Relaxed surfaces of Ga4Zn2Al3Ni9 (P31m)

Miller indices refer to the conventional cell with roughly a = 7.0 Å, c = 5.0 Å. A slab's termination, or an adsorbate's site, needn't be the most stable one. Unless it was free, the lattice is the bulk crystal's, which may come from another functional.

A (10-10) slab (6 Al, 8 Ga, 18 Ni and 4 Zn atoms), relaxed in r2SCAN:
36
Lattice="4.966 0 0 0 7.0208 0 0 0 24.1669" pbc="T T F"
Ga 1.669 1.185 6.851
Zn 4.963 3.525 6.905
Al 3.308 5.833 6.934
Ni 4.145 1.145 7.118
Ni 2.492 3.484 7.135
Ni 0.825 5.909 7.157
Al 3.337 2.342 9.037
Ga 1.658 4.657 9.031
Ni 4.138 4.694 9.046
Ni 2.463 0.005 9.083
Ga 4.931 0.014 9.058
Ni 0.851 2.314 9.056
Ni 4.112 1.165 11.045
Ni 2.486 3.509 11.041
Ni 0.857 5.856 11.016
Ga 1.64 1.183 11.111
Zn 4.952 3.506 11.084
Al 3.337 5.842 11.089
Al 3.337 2.332 13.078
Ga 1.64 4.693 13.056
Ni 4.112 4.675 13.122
Ni 2.486 7.02 13.126
Zn 4.952 7.016 13.083
Ni 0.857 2.345 13.151
Ga 1.658 1.147 15.135
Ni 4.138 1.183 15.12
Ni 2.463 3.515 15.083
Ga 4.931 3.524 15.109
Ni 0.851 5.824 15.111
Al 3.337 5.852 15.13
Ni 0.825 2.399 17.01
Ni 4.145 4.655 17.049
Ni 2.492 6.995 17.032
Al 3.308 2.322 17.233
Zn 4.963 0.014 17.262
Ga 1.669 4.696 17.316

A (10-10) slab with H added as an adsorbate (12 Al, 16 Ga, 1 H, 36 Ni and 8 Zn atoms), relaxed in r2SCAN with the first 36 atoms held:
73
Lattice="4.966 7.0208 0 -4.966 7.0208 0 0 0 24.1669" pbc="T T F"
Ga -3.297 8.206 5.601
Ga 1.669 8.206 5.601
Zn -0.003 3.525 5.655
Al -1.658 5.833 5.684
Al 3.308 5.833 5.684
Zn -0.003 10.546 5.655
Ni -4.141 5.909 5.907
Ni 0.825 5.909 5.907
Ni -0.821 8.165 5.868
Ni 4.145 8.165 5.868
Ni -2.473 10.505 5.885
Ni 2.492 10.505 5.885
Al -1.629 2.342 7.787
Ni 0.851 2.314 7.806
Ni -0.828 4.694 7.796
Ga 1.658 4.657 7.781
Ni -2.503 7.025 7.833
Ga -0.035 7.035 7.808
Ni 2.463 7.025 7.833
Ga 4.931 7.035 7.808
Ni 0.851 9.334 7.806
Al -1.629 9.363 7.787
Ni -0.828 11.715 7.796
Ga 1.658 11.678 7.781
Ni -2.48 3.509 9.791
Zn -0.014 3.506 9.834
Al -1.629 5.842 9.839
Al 3.337 5.842 9.839
Ni -4.109 5.856 9.766
Ni 0.857 5.856 9.766
Ni -0.854 8.185 9.795
Ni 4.112 8.185 9.795
Ni -2.48 10.53 9.791
Zn -0.014 10.527 9.834
Ga -3.326 8.204 9.861
Ga 1.64 8.204 9.861
Al -1.638 2.328 11.838
Ga 1.637 4.689 11.817
Zn -0.02 7.013 11.842
Zn 4.949 7.013 11.833
Al -1.64 9.347 11.828
Ga 1.633 11.709 11.816
Ni 0.84 2.36 11.883
Ni -0.859 4.669 11.892
Ni -2.477 6.997 11.863
Ni 2.484 7.016 11.873
Ni 0.842 9.359 11.897
Ni -0.862 11.691 11.876
Ga -3.324 8.163 13.83
Ni 2.458 10.529 13.843
Ga -0.032 3.502 13.896
Ni 2.461 3.491 13.858
Ni 0.835 5.815 13.866
Al 3.317 5.843 13.886
Al -1.646 5.852 13.918
Ni -0.857 8.205 13.884
Ga 1.644 8.162 13.881
Ni 4.135 8.19 13.883
Ga -0.028 10.543 13.857
Ni 0.837 12.853 13.883
Ni 0.865 2.315 15.807
Ni -0.818 4.641 15.822
Ni 2.456 6.997 15.785
Ni -2.548 7.073 15.816
Ni 0.833 9.415 15.763
Ni -0.828 11.663 15.804
Zn -0.03 7.033 16.001
Zn 4.894 6.994 16.015
Al 3.307 9.337 15.979
Al -1.614 9.364 15.975
Ga -3.295 4.701 16.062
Ga 1.661 4.689 16.056
H -3.138 8.348 16.767

A (10-10) slab with H added as an adsorbate (12 Al, 16 Ga, 1 H, 36 Ni and 8 Zn atoms), relaxed in r2SCAN with the first 36 atoms held:
73
Lattice="4.966 7.0208 0 -4.966 7.0208 0 0 0 24.1669" pbc="T T F"
Ga -3.297 8.206 5.601
Ga 1.669 8.206 5.601
Zn -0.003 3.525 5.655
Al -1.658 5.833 5.684
Al 3.308 5.833 5.684
Zn -0.003 10.546 5.655
Ni -4.141 5.909 5.907
Ni 0.825 5.909 5.907
Ni -0.821 8.165 5.868
Ni 4.145 8.165 5.868
Ni -2.473 10.505 5.885
Ni 2.492 10.505 5.885
Al -1.629 2.342 7.787
Ni 0.851 2.314 7.806
Ni -0.828 4.694 7.796
Ga 1.658 4.657 7.781
Ni -2.503 7.025 7.833
Ga -0.035 7.035 7.808
Ni 2.463 7.025 7.833
Ga 4.931 7.035 7.808
Ni 0.851 9.334 7.806
Al -1.629 9.363 7.787
Ni -0.828 11.715 7.796
Ga 1.658 11.678 7.781
Ni -2.48 3.509 9.791
Zn -0.014 3.506 9.834
Al -1.629 5.842 9.839
Al 3.337 5.842 9.839
Ni -4.109 5.856 9.766
Ni 0.857 5.856 9.766
Ni -0.854 8.185 9.795
Ni 4.112 8.185 9.795
Ni -2.48 10.53 9.791
Zn -0.014 10.527 9.834
Ga -3.326 8.204 9.861
Ga 1.64 8.204 9.861
Al -1.626 2.336 11.838
Ga -3.315 4.698 11.809
Ga 1.649 4.69 11.811
Zn -0.015 7.02 11.827
Zn 4.955 7.018 11.842
Al -1.626 9.355 11.837
Ni 0.86 2.341 11.927
Ni -0.838 4.664 11.862
Ni -2.487 7.04 11.869
Ni 2.484 7.022 11.866
Ni 0.862 9.372 11.904
Ni -0.84 11.697 11.865
Ni 2.455 3.518 13.843
Al -1.617 5.856 13.835
Ni -0.814 1.189 13.88
Ga -0.04 3.543 13.894
Ni -4.091 5.828 13.877
Ni 0.852 5.837 13.855
Al 3.345 5.855 13.869
Ga -3.289 8.161 13.937
Ni -0.809 8.191 13.884
Ga 1.678 8.174 13.881
Ga -0.047 10.543 13.859
Ni 2.462 10.554 13.863
Ni 0.81 2.417 15.783
Ni -0.902 4.709 15.849
Ni -2.42 6.887 15.828
Ni 2.512 6.989 15.777
Ni 0.815 9.394 15.758
Ni -0.864 11.676 15.799
Zn -4.957 7.03 16.004
Zn 0.059 7.057 16.023
Al -1.671 9.33 15.966
Al 3.304 9.338 15.986
Ga 1.572 11.665 16.036
Ga 1.645 4.704 16.057
H -1.372 6.025 16.793

A (10-10) slab with H added as an adsorbate (12 Al, 16 Ga, 1 H, 36 Ni and 8 Zn atoms), relaxed in r2SCAN with the first 36 atoms held:
73
Lattice="4.966 7.0208 0 -4.966 7.0208 0 0 0 24.1669" pbc="T T F"
Ga -3.297 8.206 5.601
Ga 1.669 8.206 5.601
Zn -0.003 3.525 5.655
Al -1.658 5.833 5.684
Al 3.308 5.833 5.684
Zn -0.003 10.546 5.655
Ni -4.141 5.909 5.907
Ni 0.825 5.909 5.907
Ni -0.821 8.165 5.868
Ni 4.145 8.165 5.868
Ni -2.473 10.505 5.885
Ni 2.492 10.505 5.885
Al -1.629 2.342 7.787
Ni 0.851 2.314 7.806
Ni -0.828 4.694 7.796
Ga 1.658 4.657 7.781
Ni -2.503 7.025 7.833
Ga -0.035 7.035 7.808
Ni 2.463 7.025 7.833
Ga 4.931 7.035 7.808
Ni 0.851 9.334 7.806
Al -1.629 9.363 7.787
Ni -0.828 11.715 7.796
Ga 1.658 11.678 7.781
Ni -2.48 3.509 9.791
Zn -0.014 3.506 9.834
Al -1.629 5.842 9.839
Al 3.337 5.842 9.839
Ni -4.109 5.856 9.766
Ni 0.857 5.856 9.766
Ni -0.854 8.185 9.795
Ni 4.112 8.185 9.795
Ni -2.48 10.53 9.791
Zn -0.014 10.527 9.834
Ga -3.326 8.204 9.861
Ga 1.64 8.204 9.861
Al -1.628 2.331 11.826
Ga 1.635 4.689 11.811
Zn -0.015 7.013 11.845
Zn 4.95 7.015 11.843
Al -1.632 9.351 11.837
Ga 1.639 11.714 11.811
Ni 0.863 2.327 11.895
Ni -0.862 4.685 11.868
Ni -2.482 7.022 11.893
Ni 2.485 7.016 11.874
Ni 0.857 9.366 11.891
Ni -0.86 11.693 11.864
Ga -0.038 3.517 13.828
Ni 2.472 10.529 13.842
Ni -0.841 1.196 13.885
Ni 2.443 3.511 13.855
Ni -4.102 5.816 13.865
Al -1.623 5.846 13.909
Ni 0.854 5.803 13.892
Al 3.352 5.852 13.877
Ga -3.322 8.172 13.924
Ni -0.841 8.205 13.882
Ga 1.636 8.159 13.871
Ga -0.038 10.541 13.853
Ni 0.803 2.476 15.811
Ni -0.76 4.608 15.845
Ni -2.469 6.987 15.804
Ni 2.497 7.016 15.773
Ni 0.817 9.42 15.759
Ni -0.78 11.671 15.803
Zn 0.003 0.016 15.995
Ga 1.758 4.742 16.035
Zn -0.001 7.034 16.016
Al -1.658 9.342 15.988
Al 3.253 9.319 15.955
Ga -3.279 4.692 16.062
H -0.296 3.28 16.789

A (10-10) slab with CH3 added as an adsorbate (12 Al, 1 C, 16 Ga, 3 H, 36 Ni and 8 Zn atoms), relaxed in r2SCAN with the first 36 atoms held:
76
Lattice="4.966 7.0208 0 -4.966 7.0208 0 0 0 24.1669" pbc="T T F"
Ga -3.297 8.206 5.601
Ga 1.669 8.206 5.601
Zn -0.003 3.525 5.655
Al -1.658 5.833 5.684
Al 3.308 5.833 5.684
Zn -0.003 10.546 5.655
Ni -4.141 5.909 5.907
Ni 0.825 5.909 5.907
Ni -0.821 8.165 5.868
Ni 4.145 8.165 5.868
Ni -2.473 10.505 5.885
Ni 2.492 10.505 5.885
Al -1.629 2.342 7.787
Ni 0.851 2.314 7.806
Ni -0.828 4.694 7.796
Ga 1.658 4.657 7.781
Ni -2.503 7.025 7.833
Ga -0.035 7.035 7.808
Ni 2.463 7.025 7.833
Ga 4.931 7.035 7.808
Ni 0.851 9.334 7.806
Al -1.629 9.363 7.787
Ni -0.828 11.715 7.796
Ga 1.658 11.678 7.781
Ni -2.48 3.509 9.791
Zn -0.014 3.506 9.834
Al -1.629 5.842 9.839
Al 3.337 5.842 9.839
Ni -4.109 5.856 9.766
Ni 0.857 5.856 9.766
Ni -0.854 8.185 9.795
Ni 4.112 8.185 9.795
Ni -2.48 10.53 9.791
Zn -0.014 10.527 9.834
Ga -3.326 8.204 9.861
Ga 1.64 8.204 9.861
Al -1.626 2.328 11.832
Ga -3.323 4.701 11.813
Ga 1.646 4.682 11.814
Zn -0.024 7.021 11.84
Zn 4.954 7.02 11.84
Al -1.636 9.353 11.831
Ni 0.85 2.357 11.905
Ni -0.85 4.672 11.91
Ni -2.478 7.011 11.882
Ni 2.484 7.013 11.853
Ni 0.849 9.368 11.882
Ni -0.852 11.697 11.864
Ni -2.486 3.514 13.83
Ni 0.841 5.819 13.841
Ga 1.657 8.17 13.85
Ga -0.009 10.556 13.835
Ni -0.82 1.19 13.891
Ga -0.01 3.502 13.923
Ni -4.111 5.843 13.891
Al -1.642 5.869 13.936
Al 3.322 5.855 13.863
Ga -3.306 8.174 13.879
Ni -0.845 8.22 13.893
Ni -2.486 10.521 13.874
Ni 0.834 9.41 15.734
Ni -0.812 4.656 15.828
Ni 2.455 7.025 15.764
Ni -0.827 11.656 15.777
Ni 0.846 2.325 15.87
Ni -2.551 7.037 15.876
Zn 4.869 6.974 15.95
Ga -3.295 4.677 16.047
Ga 1.665 4.726 16.023
Zn -0.007 7.03 15.966
Al -1.605 9.365 15.977
Al 3.298 9.357 15.983
C -2.831 8.526 17.521
H -2.792 7.469 17.846
H 1.157 1.896 17.858
H -2.094 9.043 18.152

A (10-10) slab with CH3 added as an adsorbate (12 Al, 1 C, 16 Ga, 3 H, 36 Ni and 8 Zn atoms), relaxed in r2SCAN with the first 36 atoms held:
76
Lattice="4.966 7.0208 0 -4.966 7.0208 0 0 0 24.1669" pbc="T T F"
Ga -3.297 8.206 5.601
Ga 1.669 8.206 5.601
Zn -0.003 3.525 5.655
Al -1.658 5.833 5.684
Al 3.308 5.833 5.684
Zn -0.003 10.546 5.655
Ni -4.141 5.909 5.907
Ni 0.825 5.909 5.907
Ni -0.821 8.165 5.868
Ni 4.145 8.165 5.868
Ni -2.473 10.505 5.885
Ni 2.492 10.505 5.885
Al -1.629 2.342 7.787
Ni 0.851 2.314 7.806
Ni -0.828 4.694 7.796
Ga 1.658 4.657 7.781
Ni -2.503 7.025 7.833
Ga -0.035 7.035 7.808
Ni 2.463 7.025 7.833
Ga 4.931 7.035 7.808
Ni 0.851 9.334 7.806
Al -1.629 9.363 7.787
Ni -0.828 11.715 7.796
Ga 1.658 11.678 7.781
Ni -2.48 3.509 9.791
Zn -0.014 3.506 9.834
Al -1.629 5.842 9.839
Al 3.337 5.842 9.839
Ni -4.109 5.856 9.766
Ni 0.857 5.856 9.766
Ni -0.854 8.185 9.795
Ni 4.112 8.185 9.795
Ni -2.48 10.53 9.791
Zn -0.014 10.527 9.834
Ga -3.326 8.204 9.861
Ga 1.64 8.204 9.861
Al -1.645 2.332 11.833
Ni -0.856 4.675 11.848
Ga 1.643 4.686 11.807
Zn -0.023 7.021 11.839
Zn 4.942 7.004 11.841
Al -1.634 9.348 11.828
Ga 1.634 11.703 11.816
Ni 0.846 2.341 11.88
Ni -2.486 7.013 11.862
Ni 2.477 7.02 11.909
Ni 0.852 9.354 11.907
Ni -0.86 11.693 11.887
Ga -0.056 3.511 13.832
Ni 2.454 3.494 13.85
Ni 0.851 5.807 13.839
Al -1.63 5.839 13.858
Al 3.335 5.827 13.93
Ga -3.355 8.146 13.851
Ni -0.867 8.204 13.889
Ga 1.616 8.172 13.941
Ni 4.1 8.198 13.871
Ga -0.057 10.52 13.872
Ni 2.425 10.512 13.872
Ni 0.83 12.81 13.89
Ni 0.814 2.393 15.738
Ni -2.484 7.029 15.749
Ni -0.796 4.628 15.786
Ni 2.478 6.981 15.804
Ni 0.816 9.483 15.876
Ni -0.761 11.64 15.899
Zn -0.014 0.022 16.007
Ga 1.653 4.694 16.019
Ga -3.201 4.757 15.984
Zn -0.014 7.003 15.957
Al -1.716 9.322 15.953
Al 3.312 9.324 15.985
C -0.506 10.137 17.532
H 0.461 9.725 17.876
H -0.555 11.175 17.905
H -1.265 9.587 18.109

A (11-22) slab (15 Al, 20 Ga, 45 Ni and 10 Zn atoms), relaxed in r2SCAN with the first 18 atoms held:
90
Lattice="8.5996 0 0 0 12.1604 0 0 0 22.1503" pbc="T T F"
Ni 4.3 4.074 11.049
Ga 0.021 6.08 11.045
Ga 5.716 6.08 11.044
Ni 4.3 8.086 11.049
Ni 1.422 0 11.054
Ni 4.271 0 11.069
Ni 7.217 0 11.071
Al 2.89 2.041 11.087
Zn 5.726 2.027 11.059
Ga 8.583 2.053 11.072
Ni 1.435 4.053 11.071
Ni 7.168 4.088 11.106
Al 2.869 6.08 11.102
Ni 1.435 8.107 11.071
Ni 7.168 8.072 11.106
Al 2.89 10.119 11.087
Zn 5.726 10.134 11.059
Ga 8.583 10.107 11.072
Ga 2.859 6.08 6.821
Zn 2.853 2.022 6.894
Ga 5.728 2.038 6.887
Al 0.015 2.051 6.948
Ga 5.752 6.08 6.886
Al 0.015 10.109 6.948
Zn 2.853 10.138 6.894
Ga 5.728 10.122 6.887
Al 8.594 6.08 6.991
Ni 1.378 0 7.15
Ni 4.392 0 7.139
Ni 7.141 0 7.121
Ni 1.441 4.084 7.128
Ni 4.33 4.085 7.128
Ni 7.135 4.055 7.11
Ni 1.441 8.077 7.128
Ni 4.33 8.076 7.128
Ni 7.135 8.105 7.11
Ga 2.887 0 9.015
Ga 8.577 0 9.035
Ni 4.29 2.032 9.047
Ga 2.864 4.051 9.042
Zn 8.583 4.056 9.044
Ga 2.864 8.11 9.042
Zn 8.583 8.105 9.044
Ni 4.29 10.128 9.047
Al 5.74 0 9.086
Ni 1.442 2.015 9.089
Ni 7.171 2.014 9.05
Al 5.75 4.036 9.054
Ni 1.47 6.08 9.079
Ni 4.3 6.08 9.069
Ni 7.138 6.08 9.071
Al 5.75 8.124 9.054
Ni 1.442 10.146 9.089
Ni 7.171 10.146 9.05
Ni 7.153 6.08 13.037
Ga 2.853 0 13.054
Ga 5.741 0 13.052
Ni 1.43 2.022 13.063
Ni 4.291 2.003 13.107
Ni 7.184 2.031 13.089
Ga 5.716 4.025 13.095
Al 0.026 4.06 13.133
Zn 2.863 4.055 13.065
Ni 1.419 6.08 13.074
Ni 4.341 6.08 13.075
Al 0.026 8.1 13.133
Zn 2.863 8.105 13.065
Ga 5.716 8.136 13.095
Ni 1.43 10.138 13.063
Ni 7.184 10.129 13.089
Ni 4.291 10.157 13.107
Al 0.015 0 13.153
Ni 1.538 0 15.009
Ni 4.289 0 14.994
Ni 7.09 0 14.999
Ni 1.465 4.097 15.038
Ni 4.303 4.055 15.022
Ni 7.143 4.073 15.009
Ni 1.465 8.064 15.038
Ni 4.303 8.106 15.022
Ni 7.143 8.088 15.009
Zn 0.004 2.021 15.206
Al 5.741 2.031 15.223
Ga 2.902 6.08 15.231
Al 5.736 6.08 15.214
Ga 8.577 6.08 15.245
Zn 0.004 10.14 15.206
Al 5.741 10.129 15.223
Ga 2.858 2.057 15.277
Ga 2.858 10.104 15.277

A (11-22) slab with H added as an adsorbate (15 Al, 20 Ga, 1 H, 45 Ni and 10 Zn atoms), relaxed in r2SCAN with the first 54 atoms held:
91
Lattice="8.5996 0 0 0 12.1604 0 0 0 22.1503" pbc="T T F"
Ga 2.858 2.057 5.623
Ga 2.858 10.104 5.623
Zn 0.004 2.021 5.694
Al 5.741 2.031 5.678
Ga 2.902 6.08 5.67
Al 5.736 6.08 5.686
Ga 8.577 6.08 5.656
Zn 0.004 10.14 5.694
Al 5.741 10.129 5.678
Ni 1.538 0 5.891
Ni 4.289 0 5.907
Ni 7.09 0 5.901
Ni 1.465 4.097 5.862
Ni 4.303 4.055 5.879
Ni 7.143 4.073 5.891
Ni 1.465 8.064 5.862
Ni 4.303 8.106 5.879
Ni 7.143 8.088 5.891
Al 0.015 0 7.747
Ga 2.853 0 7.847
Ga 5.741 0 7.849
Ni 1.43 2.022 7.838
Ni 4.291 2.003 7.793
Ni 7.184 2.031 7.811
Ga 5.716 4.025 7.806
Al 0.026 4.06 7.767
Zn 2.863 4.055 7.835
Ni 1.419 6.08 7.826
Ni 4.341 6.08 7.825
Al 0.026 8.1 7.767
Zn 2.863 8.105 7.835
Ga 5.716 8.136 7.806
Ni 1.43 10.138 7.838
Ni 7.184 10.129 7.811
Ni 4.291 10.157 7.793
Ni 7.153 6.08 7.864
Ni 1.422 0 9.847
Ni 4.271 0 9.831
Ni 7.217 0 9.829
Al 2.89 2.041 9.813
Zn 5.726 2.027 9.842
Ga 8.583 2.053 9.829
Ni 1.435 4.053 9.829
Ni 7.168 4.088 9.794
Al 2.869 6.08 9.799
Ni 1.435 8.107 9.829
Ni 7.168 8.072 9.794
Al 2.89 10.119 9.813
Zn 5.726 10.134 9.842
Ga 8.583 10.107 9.829
Ni 4.3 4.074 9.852
Ga 0.021 6.08 9.855
Ga 5.716 6.08 9.856
Ni 4.3 8.086 9.852
Ga 2.89 0 11.834
Al 5.724 0 11.841
Ni 1.457 2.007 11.821
Ni 7.17 2 11.842
Al 5.755 4.029 11.845
Ni 1.463 6.08 11.827
Ni 4.302 6.08 11.832
Ni 7.141 6.08 11.818
Al 5.755 8.131 11.845
Ni 1.457 10.153 11.821
Ni 7.17 10.16 11.842
Ga 8.596 0 11.911
Ni 4.275 2.03 11.859
Zn 8.579 4.046 11.853
Ga 2.863 4.057 11.857
Ga 2.863 8.104 11.857
Zn 8.579 8.114 11.853
Ni 4.275 10.13 11.859
Ni 1.496 0 13.791
Ni 4.288 0 13.809
Ni 7.12 0 13.79
Ni 7.137 4.05 13.787
Ni 1.43 4.095 13.767
Ni 4.334 4.095 13.768
Ni 1.43 8.065 13.767
Ni 4.334 8.065 13.768
Ni 7.137 8.111 13.787
Al 0.017 2.043 13.929
Al 8.582 6.08 13.908
Al 0.017 10.118 13.929
Ga 5.718 2.034 13.995
Zn 2.854 2.089 14.026
Ga 5.761 6.08 14.006
Zn 2.854 10.072 14.026
Ga 5.718 10.126 13.995
Ga 2.857 6.08 14.081
H 2.869 0 14.732

A (11-22) slab with H added as an adsorbate (15 Al, 20 Ga, 1 H, 45 Ni and 10 Zn atoms), relaxed in r2SCAN with the first 54 atoms held:
91
Lattice="8.5996 0 0 0 12.1604 0 0 0 22.1503" pbc="T T F"
Zn 2.853 2.022 5.644
Ga 5.728 2.038 5.637
Ga 2.859 6.08 5.571
Ga 5.752 6.08 5.636
Zn 2.853 10.138 5.644
Ga 5.728 10.122 5.637
Al 0.015 2.051 5.698
Al 8.594 6.08 5.741
Al 0.015 10.109 5.698
Ni 1.378 0 5.9
Ni 4.392 0 5.889
Ni 7.141 0 5.871
Ni 1.441 4.084 5.878
Ni 4.33 4.085 5.878
Ni 7.135 4.055 5.86
Ni 1.441 8.077 5.878
Ni 4.33 8.076 5.878
Ni 7.135 8.105 5.86
Ga 2.887 0 7.765
Al 5.74 0 7.836
Ga 8.577 0 7.785
Ni 1.442 2.015 7.839
Ni 4.29 2.032 7.797
Ni 7.171 2.014 7.8
Al 5.75 4.036 7.804
Ga 2.864 4.051 7.792
Zn 8.583 4.056 7.794
Ni 1.47 6.08 7.829
Ni 4.3 6.08 7.819
Ni 7.138 6.08 7.821
Ga 2.864 8.11 7.792
Al 5.75 8.124 7.804
Zn 8.583 8.105 7.794
Ni 1.442 10.146 7.839
Ni 4.29 10.128 7.797
Ni 7.171 10.146 7.8
Ni 1.422 0 9.804
Ni 4.271 0 9.819
Ni 7.217 0 9.821
Al 2.89 2.041 9.837
Zn 5.726 2.027 9.809
Ga 8.583 2.053 9.822
Ni 1.435 4.053 9.821
Ni 4.3 4.074 9.799
Ga 0.021 6.08 9.795
Ga 5.716 6.08 9.794
Ni 1.435 8.107 9.821
Ni 4.3 8.086 9.799
Al 2.89 10.119 9.837
Zn 5.726 10.134 9.809
Ga 8.583 10.107 9.822
Ni 7.168 4.088 9.856
Al 2.869 6.08 9.852
Ni 7.168 8.072 9.856
Al 0.016 0 11.846
Ga 2.832 0 11.837
Ga 5.762 0 11.843
Ni 1.419 2.02 11.817
Ni 7.199 2.027 11.844
Zn 2.867 4.047 11.812
Ga 5.71 4.016 11.838
Ni 1.428 6.08 11.831
Ni 4.34 6.08 11.814
Ni 7.148 6.08 11.79
Zn 2.867 8.113 11.812
Ga 5.71 8.145 11.838
Ni 1.419 10.14 11.817
Ni 7.199 10.133 11.844
Ni 4.29 1.988 11.851
Al 0.027 4.067 11.885
Al 0.027 8.094 11.885
Ni 4.29 10.173 11.851
Ni 1.415 0 13.802
Ni 4.277 0 13.751
Ni 7.219 0 13.794
Ni 4.305 4.046 13.767
Ni 1.48 4.113 13.785
Ni 7.125 4.084 13.751
Ni 1.48 8.048 13.785
Ni 4.305 8.114 13.767
Ni 7.125 8.077 13.751
Ga 2.85 2.05 14.005
Al 5.748 2.017 13.95
Zn 0.006 2.097 13.967
Ga 2.919 6.08 13.977
Al 5.724 6.08 13.964
Ga 8.572 6.08 13.991
Zn 0.006 10.063 13.967
Ga 2.85 10.111 14.005
Al 5.748 10.143 13.95
H 0.014 0 14.713

A (11-22) slab with H added as an adsorbate (15 Al, 20 Ga, 1 H, 45 Ni and 10 Zn atoms), relaxed in r2SCAN with the first 54 atoms held:
91
Lattice="8.5996 0 0 0 12.1604 0 0 0 22.1503" pbc="T T F"
Ga 2.858 2.057 5.623
Ga 2.858 10.104 5.623
Zn 0.004 2.021 5.694
Al 5.741 2.031 5.678
Ga 2.902 6.08 5.67
Al 5.736 6.08 5.686
Ga 8.577 6.08 5.656
Zn 0.004 10.14 5.694
Al 5.741 10.129 5.678
Ni 1.538 0 5.891
Ni 4.289 0 5.907
Ni 7.09 0 5.901
Ni 1.465 4.097 5.862
Ni 4.303 4.055 5.879
Ni 7.143 4.073 5.891
Ni 1.465 8.064 5.862
Ni 4.303 8.106 5.879
Ni 7.143 8.088 5.891
Al 0.015 0 7.747
Ga 2.853 0 7.847
Ga 5.741 0 7.849
Ni 1.43 2.022 7.838
Ni 4.291 2.003 7.793
Ni 7.184 2.031 7.811
Ga 5.716 4.025 7.806
Al 0.026 4.06 7.767
Zn 2.863 4.055 7.835
Ni 1.419 6.08 7.826
Ni 4.341 6.08 7.825
Al 0.026 8.1 7.767
Zn 2.863 8.105 7.835
Ga 5.716 8.136 7.806
Ni 1.43 10.138 7.838
Ni 7.184 10.129 7.811
Ni 4.291 10.157 7.793
Ni 7.153 6.08 7.864
Ni 1.422 0 9.847
Ni 4.271 0 9.831
Ni 7.217 0 9.829
Al 2.89 2.041 9.813
Zn 5.726 2.027 9.842
Ga 8.583 2.053 9.829
Ni 1.435 4.053 9.829
Ni 7.168 4.088 9.794
Al 2.869 6.08 9.799
Ni 1.435 8.107 9.829
Ni 7.168 8.072 9.794
Al 2.89 10.119 9.813
Zn 5.726 10.134 9.842
Ga 8.583 10.107 9.829
Ni 4.3 4.074 9.852
Ga 0.021 6.08 9.855
Ga 5.716 6.08 9.856
Ni 4.3 8.086 9.852
Ni 1.437 2.008 11.816
Ni 7.172 2.008 11.836
Al 5.756 4.036 11.842
Zn 8.578 4.057 11.849
Ni 1.484 6.087 11.838
Ni 4.287 6.088 11.844
Ni 7.137 6.086 11.824
Ga 2.862 8.117 11.825
Ni 1.454 10.147 11.811
Ni 7.168 10.129 11.842
Al 5.743 12.151 11.813
Ga 2.888 0.004 11.883
Ni 4.293 2.027 11.855
Ga 2.863 4.033 11.858
Zn 0.005 8.103 11.898
Al 5.737 8.122 11.872
Ni 4.279 10.125 11.852
Ga 8.571 12.15 11.863
Ni 1.369 12.157 13.743
Ni 1.411 4.046 13.769
Ni 4.353 4.047 13.77
Ni 7.138 4.047 13.787
Ni 1.543 8.041 13.826
Ni 4.235 8.035 13.817
Ni 7.126 8.099 13.804
Ni 7.14 12.143 13.776
Ni 4.398 12.157 13.76
Al 8.598 2.032 13.948
Al 8.591 6.074 13.901
Al 0.017 10.09 13.927
Zn 2.85 2.007 14.008
Ga 5.742 2.021 14.007
Ga 2.861 5.963 14.045
Ga 5.751 6.07 14.005
Ga 5.72 10.107 13.991
Zn 2.855 10.205 14.015
H 2.87 8.441 14.742

A (11-22) slab with H added as an adsorbate (15 Al, 20 Ga, 1 H, 45 Ni and 10 Zn atoms), relaxed in r2SCAN with the first 54 atoms held:
91
Lattice="8.5996 0 0 0 12.1604 0 0 0 22.1503" pbc="T T F"
Zn 2.853 2.022 5.644
Ga 5.728 2.038 5.637
Ga 2.859 6.08 5.571
Ga 5.752 6.08 5.636
Zn 2.853 10.138 5.644
Ga 5.728 10.122 5.637
Al 0.015 2.051 5.698
Al 8.594 6.08 5.741
Al 0.015 10.109 5.698
Ni 1.378 0 5.9
Ni 4.392 0 5.889
Ni 7.141 0 5.871
Ni 1.441 4.084 5.878
Ni 4.33 4.085 5.878
Ni 7.135 4.055 5.86
Ni 1.441 8.077 5.878
Ni 4.33 8.076 5.878
Ni 7.135 8.105 5.86
Ga 2.887 0 7.765
Al 5.74 0 7.836
Ga 8.577 0 7.785
Ni 1.442 2.015 7.839
Ni 4.29 2.032 7.797
Ni 7.171 2.014 7.8
Al 5.75 4.036 7.804
Ga 2.864 4.051 7.792
Zn 8.583 4.056 7.794
Ni 1.47 6.08 7.829
Ni 4.3 6.08 7.819
Ni 7.138 6.08 7.821
Ga 2.864 8.11 7.792
Al 5.75 8.124 7.804
Zn 8.583 8.105 7.794
Ni 1.442 10.146 7.839
Ni 4.29 10.128 7.797
Ni 7.171 10.146 7.8
Ni 1.422 0 9.804
Ni 4.271 0 9.819
Ni 7.217 0 9.821
Al 2.89 2.041 9.837
Zn 5.726 2.027 9.809
Ga 8.583 2.053 9.822
Ni 1.435 4.053 9.821
Ni 4.3 4.074 9.799
Ga 0.021 6.08 9.795
Ga 5.716 6.08 9.794
Ni 1.435 8.107 9.821
Ni 4.3 8.086 9.799
Al 2.89 10.119 9.837
Zn 5.726 10.134 9.809
Ga 8.583 10.107 9.822
Ni 7.168 4.088 9.856
Al 2.869 6.08 9.852
Ni 7.168 8.072 9.856
Ga 2.866 0.004 11.822
Ga 5.736 0.005 11.769
Ni 1.432 2.014 11.805
Ni 7.172 2.023 11.847
Ga 5.718 4.039 11.839
Zn 2.857 4.052 11.814
Ni 1.419 6.084 11.817
Ni 4.333 6.083 11.83
Ni 7.16 6.084 11.788
Zn 2.859 8.116 11.814
Ga 5.718 8.132 11.842
Ni 1.432 10.152 11.807
Al 0.012 0.004 11.941
Ni 4.3 2.004 11.867
Al 0.031 4.054 11.878
Al 0.03 8.114 11.878
Ni 4.297 10.17 11.869
Ni 7.174 10.151 11.852
Ni 1.573 0.006 13.775
Ni 1.458 4.1 13.787
Ni 4.293 4.068 13.765
Ni 7.158 4.087 13.753
Ni 1.459 8.069 13.787
Ni 4.289 8.092 13.767
Ni 7.16 8.075 13.756
Ni 4.343 12.154 13.79
Ni 6.999 12.152 13.778
Zn 0.003 2.016 13.938
Al 5.744 2.101 13.94
Al 5.74 10.06 13.943
Zn 0.004 10.152 13.944
Ga 2.855 2.068 14.015
Ga 2.889 6.081 13.978
Al 5.737 6.083 13.961
Ga 8.586 6.082 13.996
Ga 2.856 10.1 14.023
H 5.684 0.283 14.76
